Relaxed structures: R-3m GeSb2Te4(0001) on I4/mmm Ba2HfS4(101)

10 cells of GeSb2Te4(0001) on 4 of Ba2HfS4(101), with [1-210] along [11-1]; the film is strained by +4.0% and −0.7% in the plane and −1.8% along its normal. The learned potential PET-MAD placed the film on the substrate, for up to three pairs of terminations. DFT then relaxed up to 6 Å on each side of the interface, with the rest of the substrate held and the rest of the film rigid, and the same atoms of each slab alone.

The interface (Ba40Ge20Hf20S80Sb40Te80), relaxed in r2SCAN+rVV10:
280
Lattice="-2.4611 8.2445 0 -17.2274 -8.2445 0 0 0 64" pbc="T T F"
S -17.192 -1.387 7.164
S -7.347 -1.387 7.164
Ba -16.957 -7.836 8.289
Ba -9.574 0.408 8.289
Ba -15.021 0.457 8.352
Ba -5.177 0.457 8.352
S -17.152 -4.949 9.047
S -9.769 3.296 9.047
S -12.343 -4.885 9.16
S -4.96 3.36 9.16
Hf -17.212 -2.52 9.294
Hf -7.368 -2.52 9.294
S -14.732 -2.352 9.545
S -9.863 -2.429 9.489
S -2.48 5.816 9.489
S -7.349 5.892 9.545
Hf -12.302 -2.51 9.704
S -12.272 0.065 9.745
S -2.428 0.065 9.745
Hf -4.918 5.734 9.704
S -17.242 0.04 10.483
S -7.398 0.04 10.483
Ba -12.223 2.992 11.188
Ba -2.378 2.992 11.188
Ba -14.816 -5.197 11.308
Ba -7.433 3.048 11.308
S -17.239 -3.072 11.896
S -7.395 -3.072 11.896
S -12.294 -2.793 12.027
S -4.911 5.452 12.027
Ba -14.92 -0.989 12.626
Ba -9.692 -0.988 12.622
Ba -5.076 -0.989 12.626
Ba -2.309 7.256 12.622
S -17.227 -6.277 13.508
S -14.766 1.968 13.508
S -9.844 1.968 13.508
S -4.922 1.968 13.508
Hf -17.227 -3.837 14.271
S -14.766 -3.837 14.271
Hf -12.305 -3.837 14.271
S -9.844 -3.837 14.271
Hf -9.844 4.408 14.271
S -7.383 4.408 14.271
Hf -4.922 4.408 14.271
S -2.461 4.408 14.271
S -17.227 -1.397 15.034
S -12.305 -1.397 15.034
S -7.383 -1.397 15.034
S -4.922 6.848 15.034
Ba -14.766 -6.707 15.951
Ba -12.305 1.537 15.951
Ba -7.383 1.537 15.951
Ba -2.461 1.537 15.951
S -17.227 -4.571 16.62
S -12.305 -4.571 16.62
S -9.844 3.673 16.62
S -4.922 3.673 16.62
Ba -14.766 -2.435 17.288
Ba -9.844 -2.435 17.288
Ba -7.383 5.809 17.288
Ba -2.461 5.809 17.288
S -17.227 -7.746 18.205
S -14.766 0.499 18.205
S -9.844 0.499 18.205
S -4.922 0.499 18.205
Hf -17.227 -5.306 18.968
S -14.766 -5.306 18.968
Hf -12.305 -5.306 18.968
S -12.305 2.939 18.968
Hf -9.844 2.939 18.968
S -7.383 2.939 18.968
Hf -4.922 2.939 18.968
S -2.461 2.939 18.968
S -17.227 -2.866 19.732
S -12.305 -2.866 19.732
S -7.383 -2.866 19.732
S -4.922 5.379 19.732
Ba -17.227 0.068 20.649
Ba -12.305 0.068 20.649
Ba -7.383 0.068 20.649
Ba -2.461 0.068 20.649
S -17.227 -6.041 21.317
S -14.766 2.204 21.317
S -9.844 2.204 21.317
S -4.922 2.204 21.317
Ba -14.766 -3.905 21.985
Ba -9.844 -3.905 21.985
Ba -7.383 4.34 21.985
Ba -2.461 4.34 21.985
S -14.766 -0.971 22.903
S -9.844 -0.971 22.903
S -4.922 -0.971 22.903
S -2.461 7.274 22.903
Hf -17.227 -6.775 23.666
S -14.766 -6.775 23.666
Hf -14.766 1.469 23.666
S -12.305 1.469 23.666
Hf -9.844 1.469 23.666
S -7.383 1.469 23.666
Hf -4.922 1.469 23.666
S -2.461 1.469 23.666
S -17.227 -4.335 24.429
S -12.305 -4.335 24.429
S -9.844 3.909 24.429
S -4.922 3.909 24.429
Ba -12.422 -1.374 25.341
Ba -7.258 -1.376 25.312
Ba -5.05 6.861 25.322
Ba -17.116 -1.374 25.35
S -9.839 0.533 25.927
S -17.267 -7.723 25.958
S -14.777 0.714 26.023
S -4.895 0.696 26.029
Ba -14.734 -5.362 26.656
Ba -7.343 2.846 26.651
Ba -12.378 2.91 26.72
Ba -2.526 2.888 26.775
S -14.762 -2.378 27.531
S -7.372 5.832 27.468
S -9.923 -2.406 28.02
S -2.459 5.834 28.119
Hf -9.855 0.173 28.238
Hf -17.238 -8.07 28.28
S -7.435 -0.017 28.388
S -12.287 0.089 28.386
S -17.266 0.032 28.466
Hf -4.945 0.096 28.551
S -2.438 0.055 28.578
Hf -14.776 0.227 28.552
S -17.197 -5.693 28.827
S -9.823 2.518 28.835
S -12.361 -5.611 28.887
S -4.998 2.527 28.884
Ba -7.32 -2.853 29.65
Ba -16.983 -2.792 29.71
Ba -12.487 -2.725 29.73
Ba -5.126 5.396 29.701
S -5.094 -1.056 30.684
S -14.666 -0.731 30.761
Te -10.365 -3.702 32.725
Te -7.498 -0.332 32.729
Te -11.675 0.391 32.67
Te -4.45 2.954 32.74
Te -17.506 -6.194 32.815
Te -18.787 -2.022 32.818
Te -15.9 1.24 32.753
Te -8.626 3.741 32.772
Te -14.669 -3.077 32.852
Te -3.086 -1.079 32.865
Sb -8.008 -2.85 34.436
Sb -9.392 1.198 34.352
Sb -13.54 2.047 34.401
Sb -2.121 3.737 34.447
Sb -15.158 -5.393 34.487
Sb -12.209 -2.042 34.454
Sb -16.457 -1.191 34.508
Sb -5.162 0.498 34.474
Sb -6.236 4.616 34.456
Sb -0.915 -0.326 34.59
Te -12.781 -4.434 36.429
Te -5.691 -1.944 36.386
Te -9.902 -1.149 36.382
Te -14.024 -0.318 36.383
Te -2.745 1.317 36.413
Te -6.91 2.174 36.394
Te -11.113 3.024 36.441
Te -17.031 -3.612 36.492
Te -3.965 5.422 36.457
Te -18.162 0.446 36.555
Ge -17.618 -6.057 38.099
Ge -10.481 -3.583 38.099
Ge -14.665 -2.759 38.099
Ge -18.849 -1.935 38.099
Ge -3.344 -1.11 38.099
Ge -7.528 -0.286 38.099
Ge -11.711 0.539 38.099
Ge -15.895 1.363 38.099
Ge -4.574 3.012 38.099
Ge -8.758 3.837 38.099
Te -15.244 -5.226 39.764
Te -8.107 -2.753 39.764
Te -12.29 -1.929 39.764
Te -16.474 -1.104 39.764
Te -0.97 -0.28 39.764
Te -5.153 0.545 39.764
Te -9.337 1.369 39.764
Te -13.521 2.194 39.764
Te -2.2 3.843 39.764
Te -6.384 4.667 39.764
Sb -12.874 -4.386 41.74
Sb -17.058 -3.562 41.74
Sb -5.737 -1.913 41.74
Sb -9.921 -1.089 41.74
Sb -14.104 -0.264 41.74
Sb -18.288 0.56 41.74
Sb -2.783 1.385 41.74
Sb -6.967 2.209 41.74
Sb -11.151 3.034 41.74
Sb -4.014 5.507 41.74
Te -17.643 -6.023 43.408
Te -10.506 -3.55 43.408
Te -14.69 -2.725 43.408
Te -18.874 -1.901 43.408
Te -3.369 -1.076 43.408
Te -7.553 -0.252 43.408
Te -11.737 0.573 43.408
Te -15.92 1.397 43.408
Te -4.6 3.046 43.408
Te -8.784 3.87 43.408
Te -15.211 -5.271 46.289
Te -8.074 -2.797 46.289
Te -12.258 -1.973 46.289
Te -16.442 -1.148 46.289
Te -0.937 -0.324 46.289
Te -5.121 0.5 46.289
Te -9.305 1.325 46.289
Te -13.488 2.149 46.289
Te -2.167 3.798 46.289
Te -6.351 4.623 46.289
Sb -12.846 -4.431 47.956
Sb -17.029 -3.606 47.956
Sb -5.708 -1.958 47.956
Sb -9.892 -1.133 47.956
Sb -14.076 -0.309 47.956
Sb -18.26 0.516 47.956
Sb -2.755 1.34 47.956
Sb -6.939 2.165 47.956
Sb -11.123 2.989 47.956
Sb -3.986 5.462 47.956
Te -17.611 -6.068 49.933
Te -10.474 -3.595 49.933
Te -14.658 -2.77 49.933
Te -18.841 -1.946 49.933
Te -3.337 -1.121 49.933
Te -7.52 -0.297 49.933
Te -11.704 0.528 49.933
Te -15.888 1.352 49.933
Te -4.567 3.001 49.933
Te -8.751 3.826 49.933
Ge -15.239 -5.232 51.6
Ge -8.102 -2.759 51.6
Ge -12.286 -1.935 51.6
Ge -16.47 -1.11 51.6
Ge -0.965 -0.286 51.6
Ge -5.149 0.539 51.6
Ge -9.332 1.363 51.6
Ge -13.516 2.188 51.6
Ge -2.195 3.837 51.6
Ge -6.379 4.661 51.6
Te -12.893 -4.359 53.233
Te -17.077 -3.535 53.233
Te -5.756 -1.886 53.233
Te -9.94 -1.062 53.233
Te -14.124 -0.237 53.233
Te -18.308 0.587 53.233
Te -2.803 1.412 53.233
Te -6.987 2.236 53.233
Te -11.171 3.061 53.233
Te -4.034 5.534 53.233
Sb -17.666 -5.973 55.216
Sb -10.529 -3.5 55.216
Sb -14.713 -2.675 55.216
Sb -18.897 -1.851 55.216
Sb -3.392 -1.026 55.216
Sb -7.576 -0.202 55.216
Sb -11.76 0.622 55.216
Sb -15.944 1.447 55.216
Sb -4.623 3.096 55.216
Sb -8.806 3.92 55.216
Te -15.316 -5.122 56.882
Te -8.179 -2.649 56.882
Te -12.362 -1.824 56.882
Te -16.546 -1 56.882
Te -1.042 -0.175 56.882
Te -5.225 0.649 56.882
Te -9.409 1.474 56.882
Te -13.593 2.298 56.882
Te -2.272 3.947 56.882
Te -6.456 4.771 56.882
